Relaxed structures: I-42d CuAlTe2(001) on P-4m2 AlGaAs2(001) [zincblende (100)]

4 cells of CuAlTe2(001) on 10 of AlGaAs2(001), with [010] along [1-30]; the film is strained by +5.0% and +5.0% in the plane and −6.5% along its normal. The learned potential PET-MAD placed the film on the substrate, for up to three pairs of terminations. DFT then relaxed up to 6 Å on each side of the interface, with the rest of the substrate held and the rest of the film rigid, and the same atoms of each slab alone.

The interface (68 Al, 80 As, 28 Cu, 40 Ga and 56 Te atoms), relaxed in r2SCAN+rVV10:
272
Lattice="-3.9959 11.9877 0 -11.9877 -3.9959 0 0 0 56" pbc="T T F"
Ga -7.992 0 7.017
Ga 0 0 7.017
Ga -11.988 3.996 7.017
Ga -3.996 3.996 7.017
Ga -7.992 7.992 7.017
As -7.992 -2.283 7.069
As -11.99 -1.713 7.065
As -11.988 1.713 7.069
As -3.996 1.713 7.069
As -7.994 2.283 7.065
As -7.992 5.709 7.069
As -11.99 6.279 7.065
As -3.999 6.279 7.065
As -3.996 9.705 7.069
As -7.994 10.274 7.065
Al -9.991 -2.001 8.56
Al -9.991 1.995 8.562
Al -5.995 1.995 8.56
Al -1.999 1.995 8.562
Al -13.987 5.99 8.562
Al -9.991 5.991 8.56
Al -5.995 5.99 8.562
Al -1.999 5.991 8.56
Al -9.991 9.986 8.562
Al -5.995 9.987 8.56
As -9.984 -0.004 9.998
As -5.999 -0.002 9.998
As -1.992 -0.004 9.998
As -13.98 3.992 9.998
As -9.995 3.994 9.998
As -5.988 3.992 9.998
As -2.004 3.994 9.998
As -13.991 7.989 9.998
As -9.984 7.988 9.998
As -5.999 7.99 9.998
Ga -11.988 0 11.411
Ga -7.992 0 11.411
Ga -3.996 0 11.411
Ga 0 0 11.411
Ga -11.988 3.996 11.411
Ga -7.992 3.996 11.411
Ga -3.996 3.996 11.411
Ga -11.988 7.992 11.411
Ga -7.992 7.992 11.411
Ga -3.996 7.992 11.411
As -11.988 -1.998 12.832
As -7.992 -1.998 12.832
As -11.988 1.998 12.832
As -7.992 1.998 12.832
As -3.996 1.998 12.832
As -11.988 5.994 12.832
As -7.992 5.994 12.832
As -3.996 5.994 12.832
As -7.992 9.99 12.832
As -3.996 9.99 12.832
Al -9.99 -1.998 14.247
Al -5.994 -1.998 14.247
Al -9.99 1.998 14.247
Al -5.994 1.998 14.247
Al -1.998 1.998 14.247
Al -13.986 5.994 14.247
Al -9.99 5.994 14.247
Al -5.994 5.994 14.247
Al -1.998 5.994 14.247
Al -5.994 9.99 14.247
As -9.99 0 15.662
As -5.994 0 15.662
As -1.998 0 15.662
As -13.986 3.996 15.662
As -9.99 3.996 15.662
As -5.994 3.996 15.662
As -1.998 3.996 15.662
As -13.986 7.992 15.662
As -9.99 7.992 15.662
As -5.994 7.992 15.662
Ga -11.988 0 17.083
Ga -7.992 0 17.083
Ga -3.996 0 17.083
Ga 0 0 17.083
Ga -11.988 3.996 17.083
Ga -7.992 3.996 17.083
Ga -3.996 3.996 17.083
Ga -11.988 7.992 17.083
Ga -7.992 7.992 17.083
Ga -3.996 7.992 17.083
As -11.988 -1.998 18.504
As -7.992 -1.998 18.504
As -11.988 1.998 18.504
As -7.992 1.998 18.504
As -3.996 1.998 18.504
As -11.988 5.994 18.504
As -7.992 5.994 18.504
As -3.996 5.994 18.504
As -7.992 9.99 18.504
As -3.996 9.99 18.504
Al -9.99 -1.998 19.919
Al -5.994 -1.998 19.919
Al -9.99 1.998 19.919
Al -5.994 1.998 19.919
Al -1.998 1.998 19.919
Al -13.986 5.994 19.919
Al -9.99 5.994 19.919
Al -5.994 5.994 19.919
Al -1.998 5.994 19.919
Al -5.994 9.99 19.919
As -9.99 0 21.334
As -5.994 0 21.334
As -1.998 0 21.334
As -13.986 3.996 21.334
As -9.99 3.996 21.334
As -5.994 3.996 21.334
As -1.998 3.996 21.334
As -13.986 7.992 21.334
As -9.99 7.992 21.334
As -5.994 7.992 21.334
Ga -3.989 0.045 22.742
Ga -7.993 0.054 22.704
Ga -7.991 4.023 22.703
Ga -11.987 7.865 22.683
Ga -7.998 7.97 22.746
Ga -11.998 0.005 22.776
Ga -11.998 3.981 22.785
Ga -3.982 4.024 22.795
Ga -3.983 8.009 22.828
Ga -3.997 11.948 22.777
As -7.949 -2.065 23.89
As -7.988 2.057 24.096
As -7.965 5.967 24.148
As -8.006 10.003 24.099
As -12.019 -2.029 24.168
As -4.002 2.008 24.194
As -11.911 1.996 24.254
As -12.051 5.983 24.257
As -3.881 6.022 24.29
As -4.084 10.012 24.337
Al -9.844 -1.982 25.314
Al -6.069 -1.924 25.37
Al -6.055 2.066 25.571
Al -9.958 5.735 25.558
Al -5.967 5.875 25.598
Al -2.031 1.892 25.658
Al -9.863 2.165 25.659
Al -6.215 9.988 25.729
Al -13.831 2.027 25.781
Al -14.046 6.096 25.776
As -9.268 -0.038 26.713
As -10.188 7.959 26.668
As -6.614 -0.067 26.843
As -13.218 -0.125 26.963
As -5.631 3.948 27.034
As -6.479 7.844 27.012
As -14.329 8.336 27.041
As -2.437 -0.004 27.203
As -10.125 4.019 27.222
As -13.933 4.06 27.376
Ga -4.323 8.308 27.741
Ga -12.146 8.316 27.985
Ga -7.782 4.13 28.076
Ga -10.978 -1.057 28.187
Ga -4.526 0.336 28.382
Te -2.619 3.381 29.12
Te -9.22 8.545 29.073
Te -4.161 10.393 29.236
Te -8.125 1.875 29.431
Al -8.134 6.092 29.667
Al -14.142 4.944 29.913
Al -12.287 -1.054 30.339
Cu -11.474 8.731 30.322
Al -5.898 1.036 30.388
Cu -3.669 4.936 30.752
Cu -5.78 10.733 31.105
Cu -9.501 2.718 31.301
Te -12.948 6.959 31.545
Te -3.06 7.141 31.728
Te -7.036 -1.032 31.763
Te -11.19 0.913 31.826
Te -7.136 8.786 31.772
Te -5.01 3.075 31.893
Te -1.101 1.016 31.977
Te -9.194 5.106 31.956
Cu -9.043 0.045 33.158
Al -13.096 2.048 33.21
Al -7.103 4.057 33.204
Cu -11.198 6.14 33.242
Al -14.952 7.989 33.171
Cu -5.085 8.063 33.197
Al -8.991 9.981 33.182
Cu -3.09 2.057 33.298
Te -10.056 -1.929 34.617
Te -4.062 0.069 34.617
Te -8.031 1.997 34.616
Te -2.037 3.995 34.616
Te -12.054 4.065 34.617
Te -6.06 6.063 34.617
Te -10.029 7.991 34.616
Te -4.035 9.989 34.616
Cu -12.039 -0.962 36.012
Cu -6.045 1.036 36.012
Al -10.042 3.032 36.013
Cu -14.037 5.032 36.012
Al -4.048 5.03 36.013
Cu -8.043 7.029 36.012
Al -12.04 9.026 36.013
Al -6.046 11.024 36.013
Te -7.01 -0.952 37.412
Te -11.075 1.019 37.411
Te -1.016 1.046 37.412
Te -5.081 3.017 37.411
Te -9.007 5.042 37.412
Te -13.073 7.013 37.411
Te -3.014 7.04 37.412
Te -7.079 9.011 37.411
Al -9.042 0.034 38.811
Cu -13.038 2.032 38.809
Al -3.048 2.031 38.811
Cu -7.044 4.03 38.809
Al -11.04 6.027 38.811
Cu -15.036 8.026 38.809
Al -5.046 8.025 38.811
Cu -9.042 10.024 38.809
Te -10.029 -1.999 40.21
Te -4.035 -0.001 40.21
Te -8.058 2.067 40.211
Te -12.027 3.995 40.21
Te -2.064 4.065 40.211
Te -6.033 5.993 40.21
Te -10.056 8.061 40.211
Te -4.062 10.059 40.211
Al -12.04 -0.964 41.607
Al -6.046 1.034 41.607
Cu -10.041 3.034 41.606
Al -14.038 5.03 41.607
Cu -4.047 5.032 41.606
Al -8.044 7.028 41.607
Cu -12.039 9.028 41.606
Cu -6.045 11.025 41.606
Te -7.079 -0.979 43.005
Te -11.005 1.046 43.006
Te -1.085 1.019 43.005
Te -5.011 3.044 43.006
Te -9.077 5.015 43.005
Te -13.003 7.04 43.006
Te -3.083 7.013 43.005
Te -7.01 9.038 43.006
Al -13.024 2.011 44.39
Al -7.031 4.009 44.39
Al -15.022 8.005 44.39
Al -9.028 10.003 44.39
Cu -9.028 0.047 44.46
Cu -3.034 2.045 44.46
Cu -11.026 6.04 44.46
Cu -5.032 8.039 44.46
Te -10.165 -1.924 45.799
Te -4.171 0.074 45.799
Te -12.163 4.07 45.799
Te -6.169 6.068 45.799
Te -8.074 2.064 45.852
Te -2.08 4.062 45.852
Te -10.072 8.058 45.852
Te -4.078 10.056 45.852
Al -7.799 -2.246 46.965
Cu -12.497 -1.811 46.982
Al -1.805 -0.248 46.965
Cu -6.504 0.187 46.982
Al -9.797 3.748 46.965
Cu -14.495 4.183 46.982
Al -3.803 5.746 46.965
Cu -8.502 6.181 46.982
Te -7.417 -0.924 48.996
Te -1.423 1.074 48.996
Te -9.415 5.07 48.996
Te -3.421 7.067 48.996

The strained slab of I-42d CuAlTe2(001) alone (28 Al, 28 Cu and 56 Te atoms), relaxed in r2SCAN+rVV10:
112
Lattice="-3.9959 11.9877 0 -11.9877 -3.9959 0 0 0 33.6" pbc="T T F"
Te -8.056 1.654 6.611
Te -2.063 3.652 6.611
Te -10.054 7.648 6.611
Te -4.061 9.646 6.611
Al -12.695 -0.727 8.612
Al -6.7 1.27 8.612
Cu -9.168 2.604 8.613
Cu -3.175 4.602 8.613
Al -14.692 5.266 8.612
Al -8.698 7.264 8.612
Cu -11.167 8.598 8.613
Cu -5.173 10.597 8.613
Te -11.006 0.993 9.739
Te -5.012 2.991 9.739
Te -13.004 6.987 9.739
Te -7.01 8.985 9.739
Te -7.029 -1.085 9.803
Te -1.035 0.913 9.803
Te -9.027 4.909 9.803
Te -3.033 6.907 9.803
Cu -9.006 0.021 11.161
Al -12.961 2.024 11.213
Cu -3.012 2.019 11.161
Al -6.967 4.022 11.213
Cu -11.004 6.015 11.161
Al -14.959 8.018 11.213
Cu -5.01 8.013 11.161
Al -8.965 10.016 11.213
Te -10.004 -1.943 12.608
Te -4.01 0.055 12.608
Te -7.979 1.982 12.607
Te -1.985 3.98 12.607
Te -12.002 4.051 12.608
Te -6.008 6.049 12.608
Te -9.977 7.976 12.607
Te -3.983 9.974 12.607
Cu -11.987 -0.977 14.003
Cu -5.993 1.021 14.003
Al -9.99 3.017 14.004
Cu -13.985 5.017 14.003
Al -3.997 5.015 14.004
Cu -7.991 7.015 14.003
Al -11.988 9.011 14.004
Al -5.994 11.009 14.004
Te -6.958 -0.966 15.403
Te -11.023 1.005 15.402
Te -0.964 1.032 15.403
Te -5.029 3.003 15.402
Te -8.956 5.028 15.403
Te -13.021 6.999 15.402
Te -2.962 7.026 15.403
Te -7.027 8.997 15.402
Al -8.99 0.019 16.802
Cu -12.986 2.018 16.801
Al -2.997 2.017 16.802
Cu -6.992 4.016 16.801
Al -10.988 6.013 16.802
Cu -14.984 8.012 16.801
Al -4.994 8.011 16.802
Cu -8.99 10.01 16.801
Te -9.977 -2.014 18.201
Te -3.983 -0.016 18.201
Te -8.006 2.053 18.202
Te -11.975 3.98 18.201
Te -2.012 4.051 18.202
Te -5.981 5.978 18.201
Te -10.004 8.047 18.202
Te -4.01 10.045 18.202
Al -11.988 -0.979 19.598
Al -5.994 1.019 19.598
Cu -9.989 3.019 19.597
Al -13.986 5.015 19.598
Cu -3.995 5.017 19.597
Al -7.992 7.013 19.598
Cu -11.987 9.013 19.597
Cu -5.993 11.011 19.597
Te -7.027 -0.993 20.997
Te -10.954 1.032 20.997
Te -1.033 1.005 20.997
Te -4.96 3.03 20.997
Te -9.025 5.001 20.997
Te -12.952 7.026 20.997
Te -3.031 6.999 20.997
Te -6.958 9.024 20.997
Al -12.973 1.996 22.381
Al -6.979 3.994 22.381
Al -14.971 7.99 22.381
Al -8.977 9.988 22.381
Cu -8.976 0.032 22.451
Cu -2.982 2.03 22.451
Cu -10.974 6.026 22.451
Cu -4.98 8.024 22.451
Te -10.114 -1.939 23.79
Te -4.12 0.059 23.79
Te -8.022 2.05 23.843
Te -2.028 4.048 23.843
Te -12.112 4.055 23.79
Te -6.118 6.053 23.79
Te -10.02 8.043 23.843
Te -4.026 10.042 23.843
Al -7.747 -2.26 24.956
Cu -12.446 -1.826 24.973
Al -1.754 -0.263 24.956
Cu -6.452 0.172 24.973
Al -9.745 3.733 24.956
Cu -14.444 4.168 24.973
Al -3.751 5.731 24.956
Cu -8.45 6.166 24.973
Te -7.365 -0.939 26.987
Te -1.371 1.059 26.987
Te -9.363 5.055 26.987
Te -3.369 7.053 26.987
